Relaxed structures from a DFT study of an adatom of Ti on free-standing monolayer MoS2 (2H) under 4% biaxial tension

They can include metastable forms and reference structures, such as a clean host or a free molecule. Learned potentials proposed many of the starting structures, and made any amorphous part.

A slab (Mo36S72Ti, charge +2, net moment 2 μB), relaxed in r2SCAN+rVV10:
109
Lattice="19.7951 0 0 -9.8976 17.1431 0 0 0 19" pbc="T T F"
S 6.604 1.911 7.239
S 9.899 1.909 7.231
S 13.193 1.911 7.24
S -1.659 4.759 7.247
S 1.659 4.76 7.245
S 4.957 4.762 7.238
S 8.252 4.763 7.231
S 11.545 4.763 7.231
S 14.838 4.762 7.239
S -3.304 7.617 7.231
S 0 7.613 7.232
S 3.304 7.617 7.23
S 6.603 7.616 7.23
S 9.898 7.615 7.231
S 13.192 7.616 7.231
S -4.952 10.473 7.231
S -1.651 10.475 7.227
S 1.652 10.475 7.227
S 4.952 10.473 7.231
S 8.251 10.468 7.239
S 11.544 10.468 7.239
S -6.604 13.326 7.246
S -3.304 13.336 7.233
S 0.001 13.336 7.228
S 3.305 13.337 7.233
S 6.604 13.326 7.246
S -4.945 16.199 7.247
S -1.647 16.195 7.232
S 1.65 16.195 7.232
S 4.947 16.199 7.248
S 0.001 1.924 7.266
S 3.312 1.91 7.254
S 16.485 1.912 7.255
S 9.898 13.319 7.254
S -8.23 16.18 7.266
S 8.231 16.181 7.267
Mo -1.652 8.571 8.748
Mo 1.652 8.57 8.748
Mo 4.953 8.569 8.75
Mo -3.301 11.427 8.749
Mo 0 11.429 8.745
Mo 3.301 11.427 8.749
Mo -1.649 14.288 8.749
Mo 1.65 14.288 8.749
Mo 0.001 -0.001 8.755
Mo 3.323 0.015 8.783
Mo 6.61 0.005 8.759
Mo 9.899 0.004 8.751
Mo 13.188 0.005 8.759
Mo 16.473 0.015 8.783
Mo 1.676 2.87 8.781
Mo 4.963 2.864 8.768
Mo 8.254 2.862 8.754
Mo 11.542 2.862 8.755
Mo 14.833 2.865 8.77
Mo 18.121 2.87 8.783
Mo 0 5.714 8.758
Mo 3.309 5.72 8.757
Mo 6.606 5.716 8.753
Mo 9.898 5.714 8.752
Mo 13.19 5.716 8.754
Mo 16.486 5.721 8.758
Mo 8.25 8.563 8.753
Mo 11.545 8.564 8.754
Mo 14.842 8.569 8.75
Mo 6.598 11.416 8.758
Mo 9.898 11.412 8.769
Mo 13.198 11.416 8.758
Mo -4.948 14.285 8.76
Mo 4.949 14.286 8.76
Mo 8.25 14.256 8.782
Mo 11.546 14.256 8.782
S 0.002 1.92 10.282
S 3.329 1.922 10.295
S 6.617 1.91 10.279
S 9.898 1.907 10.273
S 13.179 1.91 10.28
S 16.468 1.922 10.296
S -1.663 4.787 10.281
S 1.663 4.786 10.28
S 4.963 4.775 10.279
S 8.253 4.765 10.273
S 11.542 4.765 10.274
S 14.833 4.776 10.28
S -3.303 7.627 10.271
S 0 7.624 10.269
S 3.303 7.626 10.27
S 6.601 7.617 10.272
S 9.897 7.612 10.273
S 13.194 7.618 10.273
S -4.944 10.469 10.271
S -1.648 10.477 10.265
S 1.649 10.476 10.265
S 4.944 10.468 10.271
S 8.243 10.456 10.279
S 11.552 10.457 10.279
S -6.584 13.309 10.281
S -3.294 13.331 10.27
S 0.001 13.332 10.266
S 3.295 13.33 10.271
S 6.584 13.309 10.281
S 9.898 13.299 10.295
S -8.235 16.181 10.282
S -4.92 16.189 10.282
S -1.64 16.19 10.272
S 1.642 16.19 10.272
S 4.923 16.19 10.282
S 8.235 16.181 10.281
Ti -0.001 0 11.773

A slab (Mo36S72Ti, charge +2, net moment 2 μB), relaxed in r2SCAN+rVV10:
109
Lattice="19.7951 0 0 -9.8976 17.1431 0 0 0 19" pbc="T T F"
S 3.309 1.909 7.444
S 6.603 1.906 7.415
S 9.895 1.906 7.415
S 13.189 1.909 7.444
S 1.658 4.767 7.444
S 4.956 4.765 7.417
S 8.249 4.764 7.407
S 11.542 4.765 7.417
S 14.839 4.767 7.444
S -3.299 7.612 7.432
S 0.002 7.612 7.432
S 3.303 7.621 7.415
S 6.601 7.618 7.408
S 9.897 7.618 7.408
S 13.195 7.621 7.415
S -4.949 10.475 7.418
S -1.649 10.473 7.42
S 1.651 10.475 7.418
S 4.949 10.472 7.416
S 8.249 10.469 7.417
S 11.549 10.472 7.416
S -6.604 13.336 7.432
S -3.301 13.335 7.42
S 0.003 13.335 7.42
S 3.306 13.336 7.433
S 6.598 13.323 7.444
S 9.899 13.323 7.444
S -4.954 16.195 7.432
S -1.649 16.192 7.418
S 1.656 16.195 7.432
S 0 1.905 7.528
S 16.497 1.905 7.528
S -1.649 4.747 7.48
S -8.26 16.198 7.48
S 4.962 16.198 7.48
S 8.249 16.19 7.528
Mo 6.604 0.003 8.94
Mo 9.893 0.003 8.94
Mo 4.97 2.864 8.945
Mo 8.249 2.862 8.932
Mo 11.527 2.864 8.945
Mo 3.316 5.728 8.945
Mo 6.605 5.718 8.93
Mo 9.892 5.718 8.93
Mo 13.181 5.728 8.945
Mo -1.649 8.574 8.946
Mo 1.656 8.574 8.94
Mo 4.954 8.569 8.932
Mo 8.249 8.564 8.93
Mo 11.544 8.569 8.932
Mo 14.842 8.574 8.94
Mo -3.299 11.428 8.938
Mo 0.001 11.428 8.938
Mo 3.301 11.422 8.941
Mo 6.595 11.407 8.945
Mo 9.903 11.407 8.945
Mo 13.197 11.422 8.941
Mo -4.946 14.284 8.946
Mo -1.649 14.286 8.938
Mo 1.648 14.284 8.946
Mo 3.313 0.001 8.971
Mo 13.184 0.001 8.971
Mo -1.649 2.879 9.042
Mo 1.707 2.889 8.987
Mo 14.791 2.889 8.987
Mo -3.306 5.725 8.971
Mo 0.009 5.725 8.971
Mo 8.249 14.22 8.987
Mo -8.242 14.273 8.971
Mo 4.944 14.273 8.971
Mo -9.878 17.132 9.042
Mo 6.581 17.132 9.042
S 3.361 1.916 10.485
S 6.616 1.909 10.459
S 9.881 1.909 10.459
S 13.137 1.916 10.485
S 0.116 1.971 10.547
S 16.381 1.971 10.549
S -1.649 4.817 10.509
S 1.691 4.808 10.485
S 4.972 4.774 10.459
S 8.249 4.767 10.451
S 11.526 4.774 10.459
S 14.807 4.809 10.485
S -3.306 7.64 10.471
S 0.008 7.64 10.47
S 3.313 7.631 10.459
S 6.603 7.616 10.451
S 9.894 7.616 10.451
S 13.185 7.631 10.459
S -4.948 10.476 10.459
S -1.649 10.481 10.459
S 1.65 10.476 10.459
S 4.945 10.459 10.459
S 8.249 10.45 10.459
S 11.553 10.459 10.459
S -6.583 13.316 10.471
S -3.294 13.331 10.459
S -0.004 13.331 10.459
S 3.285 13.316 10.471
S 6.579 13.275 10.485
S 9.919 13.275 10.485
S 8.249 16.058 10.546
S -8.2 16.163 10.509
S -4.926 16.186 10.471
S -1.649 16.19 10.459
S 1.628 16.186 10.471
S 4.902 16.163 10.509
Ti 18.146 0.952 11.593

A slab (Mo36S72Ti, charge +2, net moment 4 μB), relaxed in r2SCAN+rVV10:
109
Lattice="19.7951 0 0 -9.8976 17.1431 0 0 0 19" pbc="T T F"
S 6.603 1.91 7.243
S 9.897 1.91 7.235
S 13.191 1.909 7.242
S 4.955 4.765 7.245
S 8.25 4.764 7.236
S 11.544 4.764 7.235
S 14.84 4.764 7.243
S -3.303 7.619 7.236
S 0.001 7.614 7.241
S 3.303 7.62 7.238
S 6.603 7.617 7.238
S 9.897 7.617 7.237
S 13.192 7.617 7.237
S -4.95 10.472 7.236
S -1.651 10.475 7.235
S 1.652 10.475 7.235
S 4.951 10.472 7.237
S 8.25 10.469 7.245
S 11.546 10.469 7.244
S -6.603 13.325 7.25
S -3.303 13.335 7.239
S 0 13.335 7.234
S 3.303 13.335 7.24
S -4.944 16.199 7.249
S -1.647 16.194 7.234
S 1.647 16.193 7.235
S 4.944 16.198 7.25
S 0 1.918 7.287
S 3.313 1.913 7.253
S 16.482 1.913 7.252
S -1.659 4.762 7.251
S 1.66 4.762 7.252
S 6.603 13.324 7.251
S 9.897 13.317 7.253
S -8.237 16.184 7.286
S 8.237 16.184 7.286
Mo 0 11.428 8.748
Mo -1.648 14.288 8.75
Mo 1.648 14.288 8.75
Mo 0 0 8.786
Mo 3.334 0.026 8.78
Mo 6.612 0.003 8.757
Mo 9.897 0.004 8.75
Mo 13.183 0.003 8.758
Mo 16.461 0.026 8.779
Mo 1.69 2.874 8.781
Mo 4.963 2.865 8.769
Mo 8.253 2.863 8.754
Mo 11.541 2.863 8.754
Mo 14.832 2.865 8.767
Mo 18.105 2.874 8.781
Mo 0 5.715 8.763
Mo 3.308 5.725 8.761
Mo 6.606 5.716 8.756
Mo 9.898 5.714 8.753
Mo 13.189 5.716 8.754
Mo 16.487 5.724 8.759
Mo -1.652 8.572 8.752
Mo 1.653 8.572 8.752
Mo 4.953 8.569 8.754
Mo 8.251 8.564 8.756
Mo 11.545 8.564 8.755
Mo 14.843 8.569 8.752
Mo -3.3 11.426 8.75
Mo 3.3 11.426 8.752
Mo 6.594 11.416 8.76
Mo 9.898 11.412 8.769
Mo 13.201 11.415 8.759
Mo 8.253 14.243 8.781
Mo 11.542 14.243 8.78
Mo -4.948 14.285 8.76
Mo 4.948 14.285 8.761
S -0.001 1.935 10.288
S 3.333 1.923 10.295
S 6.617 1.909 10.274
S 9.898 1.908 10.268
S 13.178 1.909 10.274
S 16.462 1.923 10.294
S -1.664 4.785 10.279
S 1.664 4.785 10.28
S 4.962 4.776 10.276
S 8.253 4.764 10.271
S 11.542 4.764 10.27
S 14.833 4.775 10.275
S -3.303 7.627 10.27
S 0 7.625 10.268
S 3.303 7.627 10.271
S 6.602 7.617 10.271
S 9.898 7.613 10.271
S 13.194 7.617 10.269
S -4.944 10.469 10.269
S -1.649 10.477 10.264
S 1.649 10.477 10.265
S 4.944 10.469 10.271
S 8.243 10.458 10.276
S 11.553 10.458 10.276
S -6.584 13.309 10.278
S -3.294 13.331 10.266
S 0 13.333 10.263
S 3.294 13.331 10.267
S 6.585 13.309 10.279
S 9.898 13.295 10.295
S -8.22 16.175 10.287
S -4.921 16.191 10.278
S -1.641 16.19 10.268
S 1.64 16.19 10.268
S 4.92 16.191 10.278
S 8.221 16.175 10.286
Ti -9.898 17.141 11.766

A slab (Mo36S72Ti), relaxed in r2SCAN+rVV10:
109
Lattice="19.7951 0 0 -9.8976 17.1431 0 0 0 19" pbc="T T F"
S 0.014 1.98 7.333
S 16.483 1.98 7.333
S -8.207 16.124 7.347
S 4.908 16.124 7.346
S 3.301 1.916 7.359
S 6.6 1.906 7.356
S 9.896 1.906 7.355
S 13.195 1.915 7.358
S -1.649 4.788 7.354
S 1.666 4.773 7.363
S 4.954 4.77 7.361
S 8.248 4.768 7.36
S 11.542 4.77 7.361
S 14.83 4.773 7.363
S -3.302 7.625 7.362
S 0.003 7.625 7.362
S 3.304 7.626 7.366
S 6.602 7.627 7.372
S 9.895 7.627 7.372
S 13.193 7.626 7.366
S -4.949 10.475 7.37
S -1.65 10.473 7.362
S 1.65 10.475 7.369
S 4.954 10.485 7.388
S 8.248 10.491 7.401
S 11.542 10.486 7.388
S -6.599 13.322 7.387
S -3.297 13.326 7.362
S -0.002 13.326 7.362
S 3.3 13.322 7.386
S -4.934 16.18 7.355
S -1.65 16.186 7.355
S 1.635 16.18 7.354
S 6.659 13.375 7.507
S 9.838 13.375 7.508
S 8.248 16.138 7.534
Mo 0.079 0.091 8.799
Mo 16.417 0.091 8.798
Mo -1.649 2.893 8.868
Mo 1.667 2.879 8.89
Mo 4.955 2.862 8.875
Mo 8.248 2.859 8.873
Mo 11.541 2.862 8.875
Mo 14.829 2.879 8.889
Mo -3.304 5.723 8.878
Mo 0.006 5.724 8.878
Mo 3.307 5.724 8.883
Mo 6.601 5.717 8.882
Mo 9.896 5.716 8.881
Mo 13.19 5.724 8.883
Mo -4.948 8.572 8.885
Mo -1.649 8.571 8.881
Mo 1.649 8.572 8.885
Mo 4.947 8.568 8.892
Mo 8.248 8.57 8.899
Mo 11.55 8.568 8.892
Mo -6.585 11.421 8.9
Mo -3.295 11.424 8.884
Mo -0.004 11.424 8.883
Mo 3.286 11.421 8.899
Mo 6.588 11.408 8.932
Mo 9.909 11.408 8.933
Mo -8.215 14.269 8.935
Mo -4.936 14.28 8.886
Mo -1.65 14.282 8.877
Mo 1.637 14.28 8.885
Mo 4.916 14.269 8.934
Mo -6.581 17.141 8.863
Mo -3.294 17.141 8.874
Mo -0.005 17.141 8.873
Mo 3.282 17.14 8.862
Mo 8.248 14.292 9.167
S -0.011 1.92 10.428
S 3.318 1.902 10.388
S 6.603 1.905 10.39
S 9.894 1.905 10.39
S 13.178 1.902 10.387
S 16.508 1.92 10.428
S -1.649 4.779 10.392
S 1.662 4.78 10.4
S 4.955 4.763 10.398
S 8.248 4.759 10.397
S 11.541 4.762 10.398
S 14.834 4.78 10.399
S -3.299 7.62 10.4
S 0 7.621 10.4
S 3.298 7.62 10.405
S 6.597 7.611 10.408
S 9.9 7.611 10.408
S 13.198 7.62 10.405
S -4.935 10.469 10.41
S -1.649 10.472 10.402
S 1.636 10.469 10.409
S 4.924 10.451 10.425
S 8.248 10.451 10.442
S 11.572 10.451 10.426
S -6.555 13.321 10.428
S -3.288 13.33 10.401
S -0.01 13.33 10.401
S 3.256 13.321 10.427
S -8.249 16.218 10.379
S -4.941 16.194 10.394
S -1.649 16.19 10.393
S 1.642 16.194 10.393
S 4.949 16.218 10.378
S 6.49 13.251 10.485
S 10.006 13.251 10.485
Ti 18.146 0.071 10.809
S 8.247 15.247 11.667

A slab (Mo36S72Ti, net moment 4 μB), relaxed in r2SCAN+rVV10:
109
Lattice="19.7951 0 0 -9.8976 17.1431 0 0 0 19" pbc="T T F"
S 6.604 1.902 7.437
S 9.894 1.901 7.437
S 4.953 4.766 7.435
S 8.249 4.761 7.428
S 11.545 4.766 7.437
S 3.3 7.625 7.437
S 6.6 7.619 7.428
S 9.898 7.619 7.429
S 13.198 7.625 7.438
S -4.946 10.476 7.444
S -1.649 10.474 7.447
S 1.647 10.477 7.444
S 4.943 10.475 7.438
S 8.249 10.471 7.437
S 11.554 10.474 7.437
S -3.299 13.333 7.447
S 0.001 13.333 7.447
S -1.649 16.187 7.443
S 3.312 1.901 7.46
S 13.186 1.901 7.461
S -1.649 4.742 7.515
S 1.653 4.776 7.462
S 14.844 4.776 7.463
S -3.296 7.615 7.459
S -0.002 7.616 7.459
S -6.6 13.335 7.458
S 3.302 13.335 7.458
S 6.59 13.324 7.46
S 9.907 13.324 7.46
S -8.261 16.198 7.512
S -4.952 16.191 7.456
S 1.654 16.191 7.457
S 4.963 16.198 7.513
S -0.007 1.906 7.561
S 16.505 1.906 7.562
S 8.249 16.197 7.563
Mo 8.249 2.86 8.949
Mo 6.605 5.717 8.946
Mo 9.893 5.717 8.947
Mo 4.952 8.571 8.95
Mo 8.249 8.565 8.947
Mo 3.32 -0.001 8.992
Mo 6.605 0 8.961
Mo 9.892 -0.001 8.961
Mo 13.178 -0.001 8.993
Mo 1.709 2.893 8.987
Mo 4.97 2.864 8.958
Mo 11.529 2.864 8.96
Mo 14.789 2.893 8.988
Mo -3.306 5.731 8.995
Mo 0.008 5.731 8.994
Mo 3.316 5.731 8.96
Mo 13.182 5.732 8.961
Mo -4.951 8.576 8.963
Mo -1.649 8.579 8.971
Mo 1.653 8.576 8.963
Mo 11.545 8.571 8.95
Mo -6.593 11.422 8.962
Mo -3.298 11.428 8.962
Mo -0.001 11.428 8.962
Mo 3.295 11.422 8.962
Mo 6.593 11.409 8.961
Mo 9.905 11.408 8.961
Mo 8.249 14.212 8.988
Mo -4.942 14.283 8.969
Mo -1.649 14.284 8.962
Mo 1.644 14.283 8.97
Mo 4.941 14.266 8.994
Mo 11.556 14.266 8.993
Mo -1.648 2.873 9.075
Mo -9.874 17.14 9.068
Mo 6.579 17.139 9.068
S 3.357 1.918 10.493
S 6.615 1.91 10.472
S 9.883 1.909 10.472
S 13.141 1.918 10.495
S -1.648 4.815 10.53
S 1.692 4.805 10.495
S 4.968 4.773 10.47
S 8.249 4.765 10.464
S 11.529 4.774 10.471
S 14.805 4.805 10.496
S -3.305 7.643 10.492
S 0.007 7.643 10.492
S 3.312 7.63 10.474
S 6.603 7.617 10.464
S 9.894 7.617 10.464
S 13.185 7.631 10.475
S -4.948 10.476 10.48
S -1.649 10.482 10.482
S 1.649 10.476 10.48
S 4.944 10.461 10.474
S 8.249 10.453 10.47
S 11.553 10.461 10.474
S -6.58 13.315 10.49
S -3.293 13.33 10.481
S -0.005 13.33 10.481
S 3.283 13.314 10.49
S 6.584 13.277 10.497
S 9.914 13.277 10.496
S -8.199 16.163 10.526
S -4.925 16.185 10.49
S -1.649 16.189 10.478
S 1.627 16.185 10.491
S 4.902 16.163 10.526
S 0.144 1.985 10.615
S 16.355 1.986 10.617
S 8.249 16.027 10.613
Ti 18.148 0.947 11.572

A slab (Mo36S72Ti, net moment 2 μB), relaxed in r2SCAN+rVV10:
109
Lattice="19.7951 0 0 -9.8976 17.1431 0 0 0 19" pbc="T T F"
S 6.604 1.902 7.433
S 9.895 1.902 7.434
S 4.953 4.765 7.431
S 8.25 4.761 7.422
S 11.545 4.765 7.432
S 3.3 7.624 7.432
S 6.6 7.619 7.422
S 9.898 7.619 7.423
S 13.198 7.623 7.432
S -4.946 10.476 7.439
S -1.649 10.473 7.442
S 1.649 10.477 7.439
S 4.943 10.475 7.432
S 8.249 10.471 7.431
S 11.555 10.474 7.432
S -3.299 13.334 7.442
S 0.002 13.334 7.443
S -1.648 16.187 7.439
S 3.311 1.901 7.457
S 13.188 1.9 7.459
S -1.649 4.743 7.509
S 1.654 4.773 7.457
S 14.844 4.772 7.459
S -3.296 7.614 7.453
S -0.001 7.614 7.453
S -6.6 13.336 7.454
S 3.303 13.337 7.455
S 6.589 13.326 7.457
S 9.908 13.326 7.457
S -8.262 16.202 7.512
S -4.953 16.192 7.453
S 1.656 16.192 7.455
S 4.966 16.202 7.515
S -0.007 1.901 7.56
S 16.506 1.901 7.561
S 8.249 16.198 7.561
Mo 8.249 2.861 8.944
Mo 6.605 5.717 8.94
Mo 9.894 5.717 8.941
Mo 4.952 8.57 8.944
Mo 8.249 8.565 8.94
Mo 11.546 8.57 8.944
Mo 3.321 0.002 8.991
Mo 6.606 0 8.957
Mo 9.893 0 8.958
Mo 13.178 0.002 8.993
Mo 1.708 2.89 8.984
Mo 4.969 2.864 8.955
Mo 11.53 2.864 8.957
Mo 14.79 2.889 8.985
Mo -3.307 5.729 8.99
Mo 0.011 5.729 8.99
Mo 3.315 5.729 8.955
Mo 13.183 5.729 8.956
Mo -4.951 8.575 8.957
Mo -1.649 8.576 8.965
Mo 1.654 8.575 8.957
Mo -6.594 11.422 8.957
Mo -3.297 11.428 8.957
Mo 0 11.428 8.957
Mo 3.296 11.422 8.957
Mo 6.593 11.408 8.955
Mo 9.905 11.408 8.955
Mo 8.249 14.216 8.982
Mo -8.238 14.27 8.991
Mo -4.942 14.284 8.965
Mo -1.649 14.285 8.957
Mo 1.645 14.284 8.966
Mo 4.941 14.269 8.992
Mo -1.648 2.88 9.07
Mo -9.879 17.135 9.072
Mo 6.584 17.136 9.074
S 3.357 1.92 10.492
S 6.615 1.911 10.467
S 9.883 1.91 10.468
S 13.142 1.92 10.494
S -1.648 4.819 10.527
S 1.693 4.803 10.49
S 4.969 4.774 10.465
S 8.249 4.766 10.458
S 11.53 4.774 10.466
S 14.805 4.803 10.492
S -3.305 7.642 10.487
S 0.008 7.642 10.486
S 3.313 7.629 10.468
S 6.604 7.617 10.458
S 9.894 7.617 10.458
S 13.185 7.63 10.469
S -4.948 10.475 10.473
S -1.649 10.481 10.476
S 1.65 10.475 10.473
S 4.945 10.46 10.468
S 8.249 10.453 10.464
S 11.553 10.46 10.468
S -6.58 13.314 10.485
S -3.292 13.33 10.476
S -0.005 13.33 10.476
S 3.283 13.314 10.487
S 6.585 13.276 10.492
S 9.913 13.277 10.491
S -8.195 16.163 10.526
S -4.923 16.186 10.486
S -1.649 16.189 10.474
S 1.626 16.186 10.488
S 4.9 16.163 10.527
S 0.141 1.987 10.61
S 16.36 1.988 10.613
S 8.251 16.028 10.61
Ti 18.15 0.952 11.578

A slab (Mo36S72Ti, net moment 4 μB), relaxed in r2SCAN+rVV10:
109
Lattice="19.7951 0 0 -9.8976 17.1431 0 0 0 19" pbc="T T F"
S 0.001 1.919 7.312
S 3.321 1.917 7.281
S 6.608 1.91 7.276
S 9.898 1.907 7.27
S 13.188 1.91 7.276
S 16.475 1.917 7.281
S -1.658 4.774 7.28
S 1.659 4.774 7.28
S 4.958 4.767 7.276
S 8.252 4.764 7.271
S 11.544 4.764 7.271
S 14.837 4.767 7.276
S -3.302 7.624 7.27
S 0.001 7.623 7.271
S 3.303 7.624 7.27
S 6.601 7.617 7.27
S 9.898 7.614 7.271
S 13.195 7.617 7.27
S -4.945 10.47 7.269
S -1.648 10.476 7.267
S 1.649 10.477 7.267
S 4.946 10.47 7.269
S 8.249 10.465 7.276
S 11.548 10.465 7.276
S -6.592 13.319 7.28
S -3.295 13.331 7.271
S 0 13.331 7.267
S 3.296 13.331 7.271
S 6.592 13.319 7.279
S 9.898 13.309 7.281
S -8.235 16.183 7.312
S -4.933 16.192 7.28
S -1.643 16.19 7.269
S 1.644 16.19 7.269
S 4.934 16.192 7.279
S 8.235 16.183 7.312
Mo 0 -0.001 8.812
Mo 3.344 0.025 8.802
Mo 6.616 0.001 8.79
Mo 9.898 0.001 8.786
Mo 13.18 0.001 8.79
Mo 16.452 0.024 8.802
Mo 1.694 2.883 8.802
Mo 4.967 2.867 8.798
Mo 8.255 2.861 8.789
Mo 11.541 2.861 8.789
Mo 14.829 2.867 8.798
Mo 18.102 2.882 8.802
Mo 0.001 5.727 8.792
Mo 3.31 5.728 8.79
Mo 6.606 5.718 8.789
Mo 9.898 5.714 8.788
Mo 13.19 5.718 8.789
Mo 16.486 5.728 8.79
Mo -4.95 8.57 8.786
Mo -1.65 8.576 8.785
Mo 1.651 8.576 8.785
Mo 4.951 8.57 8.786
Mo 8.249 8.563 8.789
Mo 11.547 8.563 8.789
Mo -6.591 11.412 8.79
Mo -3.295 11.425 8.785
Mo 0 11.428 8.783
Mo 3.295 11.425 8.785
Mo 6.592 11.412 8.79
Mo 9.898 11.408 8.798
Mo 8.248 14.234 8.802
Mo 11.548 14.235 8.802
Mo -4.937 14.279 8.792
Mo -1.645 14.283 8.785
Mo 1.645 14.283 8.785
Mo 4.938 14.279 8.791
S 0 1.948 10.302
S 3.333 1.924 10.316
S 6.617 1.908 10.307
S 9.898 1.905 10.304
S 13.178 1.908 10.307
S 16.463 1.923 10.316
S -1.662 4.791 10.305
S 1.663 4.791 10.306
S 4.962 4.776 10.307
S 8.253 4.764 10.305
S 11.542 4.764 10.305
S 14.834 4.775 10.307
S -3.302 7.629 10.303
S 0.001 7.63 10.302
S 3.303 7.629 10.303
S 6.6 7.619 10.304
S 9.898 7.613 10.305
S 13.197 7.618 10.304
S -4.941 10.468 10.303
S -1.646 10.477 10.301
S 1.647 10.477 10.301
S 4.942 10.468 10.303
S 8.243 10.458 10.306
S 11.553 10.458 10.307
S -6.579 13.307 10.305
S -3.289 13.328 10.302
S 0 13.33 10.301
S 3.29 13.327 10.302
S 6.58 13.307 10.305
S 9.898 13.295 10.316
S -8.21 16.169 10.302
S -4.917 16.187 10.305
S -1.639 16.188 10.303
S 1.639 16.188 10.303
S 4.917 16.186 10.305
S 8.211 16.169 10.299
Ti -0.001 -0.001 11.733

A slab (Mo36S72Ti, charge +1, net moment 3 μB), relaxed in r2SCAN+rVV10:
109
Lattice="19.7951 0 0 -9.8976 17.1431 0 0 0 19" pbc="T T F"
S -1.649 10.475 7.249
S 1.65 10.475 7.249
S 0 13.333 7.248
S -1.645 16.191 7.25
S 1.646 16.191 7.25
S 0.001 1.916 7.3
S 3.317 1.915 7.266
S 6.606 1.909 7.258
S 9.898 1.909 7.251
S 13.19 1.909 7.258
S 16.479 1.914 7.265
S -1.659 4.766 7.265
S 1.66 4.766 7.265
S 4.957 4.766 7.259
S 8.251 4.764 7.251
S 11.545 4.763 7.251
S 14.839 4.766 7.258
S -3.302 7.622 7.251
S 0.001 7.617 7.255
S 3.303 7.622 7.251
S 6.602 7.617 7.252
S 9.898 7.615 7.251
S 13.194 7.616 7.251
S -4.947 10.471 7.25
S 4.948 10.472 7.251
S 8.249 10.467 7.259
S 11.547 10.467 7.258
S -6.599 13.322 7.263
S -3.3 13.334 7.254
S 3.301 13.333 7.254
S 6.599 13.322 7.264
S 9.898 13.313 7.265
S -8.237 16.185 7.3
S -4.939 16.197 7.263
S 4.94 16.196 7.263
S 8.238 16.184 7.299
Mo -0.001 -0.001 8.805
Mo 3.338 0.027 8.793
Mo 6.614 0.001 8.775
Mo 9.898 0.002 8.768
Mo 13.181 0.001 8.775
Mo 16.458 0.025 8.792
Mo 1.693 2.876 8.794
Mo 4.964 2.866 8.784
Mo 8.254 2.862 8.772
Mo 11.541 2.862 8.772
Mo 14.832 2.865 8.784
Mo 18.104 2.876 8.793
Mo -3.308 5.727 8.776
Mo 0 5.718 8.779
Mo 3.308 5.727 8.776
Mo 6.606 5.717 8.773
Mo 9.898 5.714 8.77
Mo 13.19 5.716 8.772
Mo -1.651 8.574 8.769
Mo 1.652 8.574 8.77
Mo 4.951 8.57 8.77
Mo 8.25 8.563 8.772
Mo 11.546 8.563 8.772
Mo 14.845 8.57 8.769
Mo -6.591 11.414 8.775
Mo -3.297 11.425 8.768
Mo 0 11.428 8.766
Mo 3.298 11.425 8.769
Mo 6.592 11.414 8.775
Mo 9.898 11.411 8.784
Mo 8.252 14.239 8.793
Mo 11.543 14.239 8.792
Mo -4.944 14.283 8.777
Mo -1.646 14.286 8.768
Mo 1.647 14.286 8.768
Mo 4.945 14.283 8.778
S 0 1.944 10.3
S 3.334 1.924 10.31
S 6.618 1.908 10.293
S 9.898 1.907 10.289
S 13.178 1.908 10.293
S 16.463 1.923 10.309
S -1.664 4.787 10.296
S 1.665 4.788 10.297
S 4.962 4.776 10.294
S 8.254 4.764 10.291
S 11.543 4.764 10.29
S 14.834 4.776 10.293
S -3.302 7.628 10.29
S 0 7.627 10.288
S 3.303 7.629 10.291
S 6.601 7.618 10.29
S 9.898 7.613 10.291
S 13.195 7.617 10.289
S -4.942 10.468 10.289
S -1.648 10.477 10.286
S 1.648 10.477 10.286
S 4.942 10.468 10.29
S 8.242 10.457 10.293
S 11.554 10.457 10.293
S -6.583 13.307 10.295
S -3.292 13.329 10.287
S 0 13.332 10.286
S 3.292 13.329 10.287
S 6.583 13.307 10.296
S 9.898 13.295 10.309
S -8.213 16.17 10.299
S -4.918 16.19 10.295
S -1.639 16.188 10.289
S 1.64 16.188 10.289
S 4.919 16.19 10.295
S 8.214 16.171 10.297
Ti -9.897 17.141 11.752
